Relaxed surfaces of Nb3GaC2 (P63/mmc)

Miller indices refer to the conventional cell with roughly a = 3.1 Å, c = 19.1 Å. A slab's termination, or an adsorbate's site, needn't be the most stable one. Unless it was free, the lattice is the bulk crystal's, which may come from another functional.

A (10-10) slab (16 C, 8 Ga and 24 Nb atoms), relaxed in r2SCAN:
48
Lattice="3.1221 0 0 0 18.9666 0 0 0 28.299" pbc="T T F"
Ga 0 4.742 7.522
Nb 1.561 2.645 8.511
Nb 1.561 6.838 8.511
C 0 1.343 9.119
C 0 8.141 9.119
Nb 1.561 0.144 10.183
Ga 1.561 4.742 10.222
Nb 1.561 9.339 10.183
C 0 10.798 10.906
C 0 17.652 10.906
Nb 0 2.573 11.061
Nb 0 6.911 11.061
Nb 1.561 11.908 11.836
Nb 1.561 16.542 11.836
C 1.561 1.336 11.933
C 1.561 8.147 11.933
Ga 0 14.225 12.588
Nb 0 0.05 12.844
Nb 0 9.433 12.844
Ga 0 4.742 12.861
C 1.561 10.816 13.642
C 1.561 17.634 13.642
Nb 1.561 2.563 13.736
Nb 1.561 6.92 13.736
Nb 0 12.046 14.563
Nb 0 16.404 14.563
C 0 1.333 14.657
C 0 8.15 14.657
Ga 1.561 14.225 15.438
Nb 1.561 9.533 15.455
Nb 1.561 18.917 15.455
Ga 1.561 4.742 15.711
C 0 10.82 16.366
C 0 17.63 16.366
Nb 0 2.424 16.463
Nb 0 7.059 16.463
Nb 1.561 12.056 17.238
Nb 1.561 16.394 17.238
C 1.561 1.315 17.393
C 1.561 8.169 17.393
Nb 0 9.628 18.116
Ga 0 14.225 18.077
Nb 0 18.822 18.116
C 1.561 10.826 19.18
C 1.561 17.624 19.18
Nb 0 12.128 19.788
Nb 0 16.322 19.788
Ga 1.561 14.225 20.777

A (10-11) slab (16 C, 8 Ga and 24 Nb atoms), relaxed in r2SCAN with the first 22 atoms held:
48
Lattice="3.1221 0 0 1.561 19.1583 0 0 0 28.3014" pbc="T T F"
C 3.122 10.186 11.814
Nb 1.561 18.395 12.074
C 1.561 7.446 12.334
Ga 3.122 3.931 12.743
C 3.122 16.961 12.78
Nb 1.561 11.283 12.881
Nb 1.561 1.64 13.327
Nb 3.122 8.625 13.413
Nb 1.561 15.61 13.498
Nb 1.561 5.967 13.944
C 3.122 0.289 14.045
Ga 3.122 13.319 14.082
C 1.561 9.805 14.491
Nb 3.122 18.014 14.751
C 3.122 7.064 15.011
Ga 1.561 3.549 15.42
C 1.561 16.58 15.457
Nb 3.122 10.901 15.558
Nb 3.122 1.259 16.004
Nb 1.561 8.244 16.089
Nb 3.122 15.229 16.175
Nb 3.122 5.586 16.621
Ga 3.122 4.676 7.568
Nb 1.561 2.416 8.182
C 3.122 1.036 8.59
Nb 1.561 6.674 8.792
Nb 3.122 18.858 9.476
C 3.122 7.882 9.581
C 1.56 17.297 10.005
Ga 1.561 4.297 10.158
Nb 3.122 2.009 10.679
Nb 1.561 8.919 10.823
Nb 3.122 16.108 10.814
Nb 3.122 6.349 11.29
C 1.561 0.654 11.359
Ga 1.56 13.714 11.414
C 1.561 0.01 16.785
Ga 1.561 12.904 16.813
C 3.122 9.404 17.167
Nb 1.561 17.6 17.318
C 1.561 6.569 17.719
Nb 1.561 10.503 18.234
C 3.122 16.275 18.229
Nb 3.122 7.906 18.659
Nb 1.561 14.917 18.689
Ga 3.122 12.665 19.421
C 1.561 8.94 19.907
Nb 3.122 10.103 20.651

A (20-21) slab (32 C, 16 Ga and 48 Nb atoms), relaxed in r2SCAN with the first 54 atoms held:
96
Lattice="3.1221 0 0 1.561 38.0294 0 0 0 29.2331" pbc="T T F"
C 1.561 0.996 11.642
Nb 1.561 28.186 11.773
C 3.122 17.346 11.903
C 1.561 7.822 12.128
Ga 1.561 32.915 12.11
Nb 3.122 21.212 12.179
Nb 1.561 11.689 12.404
Nb 1.561 37.645 12.447
Nb 3.122 25.572 12.49
Nb 1.561 16.048 12.715
Ga 3.122 4.345 12.784
C 3.122 29.438 12.765
C 1.561 19.915 12.99
Nb 3.122 9.075 13.121
C 3.122 36.264 13.252
Nb 1.561 2.101 13.528
Ga 3.122 13.804 13.458
C 1.561 26.741 13.477
Nb 1.561 6.461 13.838
Nb 3.122 18.534 13.795
Nb 1.561 30.607 13.752
C 1.561 10.327 14.114
Ga 3.122 23.264 14.132
Nb 1.561 34.967 14.063
C 3.122 0.804 14.339
Nb 3.122 27.993 14.47
C 1.561 17.153 14.6
C 3.122 7.63 14.825
Ga 3.122 32.723 14.807
Nb 1.561 21.02 14.876
Nb 3.122 11.496 15.101
Nb 3.122 37.453 15.144
Nb 1.561 25.38 15.187
Nb 3.122 15.856 15.412
Ga 1.561 4.153 15.481
C 1.561 29.246 15.462
C 3.122 19.723 15.687
Nb 1.561 8.883 15.818
C 1.561 36.072 15.949
Nb 3.122 1.909 16.224
Ga 1.561 13.612 16.155
C 3.122 26.549 16.174
Nb 3.122 30.415 16.449
Nb 3.122 6.269 16.535
Nb 1.561 18.342 16.492
C 3.122 10.135 16.811
Ga 1.561 23.072 16.829
Nb 3.122 34.775 16.76
C 1.561 0.612 17.036
Nb 1.561 27.801 17.166
C 3.122 16.961 17.297
C 1.561 7.438 17.522
Ga 1.561 32.531 17.504
Nb 3.122 20.827 17.573
Ga 3.122 4.742 7.583
Nb 1.561 2.522 8.343
Nb 1.561 6.829 8.655
C 3.122 1.173 8.848
Ga 3.122 23.646 8.918
C 3.122 8.094 9.36
Nb 1.561 21.419 9.673
Nb 3.122 37.934 9.829
Nb 1.561 25.75 9.972
Ga 1.561 4.544 10.179
C 3.122 20.071 10.189
Nb 1.561 9.212 10.519
C 1.561 36.408 10.46
C 3.122 27.025 10.651
Nb 3.122 2.293 10.859
Nb 3.122 6.672 11.165
Nb 1.561 18.808 11.197
Nb 3.122 35.277 11.35
C 3.122 10.632 11.375
Ga 1.561 23.46 11.5
Nb 1.561 37.189 17.735
Nb 1.561 11.309 17.77
Nb 3.122 25.269 17.891
Nb 1.561 15.685 18.087
C 3.122 29.051 18.159
Nb 3.122 8.792 18.429
C 1.561 19.635 18.444
C 3.122 35.939 18.747
Ga 3.122 13.44 18.764
C 1.561 26.293 18.927
Nb 3.122 18.108 19.088
Nb 1.561 30.24 19.138
Nb 1.561 34.622 19.296
C 1.561 9.909 19.594
Nb 3.122 27.693 19.766
C 1.561 16.834 20.077
Ga 3.122 32.455 20.18
Nb 3.122 11.175 20.29
Nb 3.122 15.482 20.595
C 1.561 28.812 20.93
Ga 1.561 13.263 21.363
Nb 3.122 30.02 21.591

A (10-12) slab (16 C, 8 Ga and 24 Nb atoms), relaxed in r2SCAN:
48
Lattice="3.1221 0 0 0 19.7224 0 0 0 27.4492" pbc="T T F"
Nb 1.561 6.297 7.621
Ga 1.561 3.668 8.521
C 0 7.331 8.511
Nb 0 1.393 8.972
C 1.561 19.714 9.23
Nb 1.561 8.189 9.879
Nb 0 18.29 9.941
Nb 0 5.602 10.007
C 1.561 16.681 10.244
C 0 9.378 10.931
Nb 0 15.4 10.879
Ga 0 3.097 11.143
Ga 1.561 12.962 11.146
C 1.561 6.559 11.212
Nb 1.561 0.74 11.419
C 0 19.005 11.908
Nb 1.561 10.269 12.065
Nb 0 7.589 12.455
Nb 1.561 17.507 12.476
Nb 1.561 4.932 12.646
C 0 15.977 12.908
Nb 1.561 14.561 13.504
C 1.561 8.711 13.58
Ga 0 12.181 13.608
Ga 1.561 2.352 13.841
C 0 5.822 13.869
Nb 0 19.694 13.945
C 1.561 18.278 14.541
Nb 0 9.601 14.803
Nb 1.561 6.944 14.994
Nb 0 16.748 14.973
Nb 0 4.264 15.384
C 1.561 15.25 15.541
Nb 0 13.793 16.03
C 0 7.974 16.237
Ga 0 1.571 16.303
Ga 1.561 11.436 16.306
C 1.561 5.155 16.518
Nb 1.561 18.855 16.57
C 0 17.574 17.205
Nb 1.561 8.931 17.442
Nb 1.561 15.966 17.508
Nb 0 6.344 17.57
C 0 14.542 18.219
Nb 1.561 13.14 18.477
C 1.561 7.202 18.938
Ga 0 10.865 18.928
Nb 0 8.236 19.828
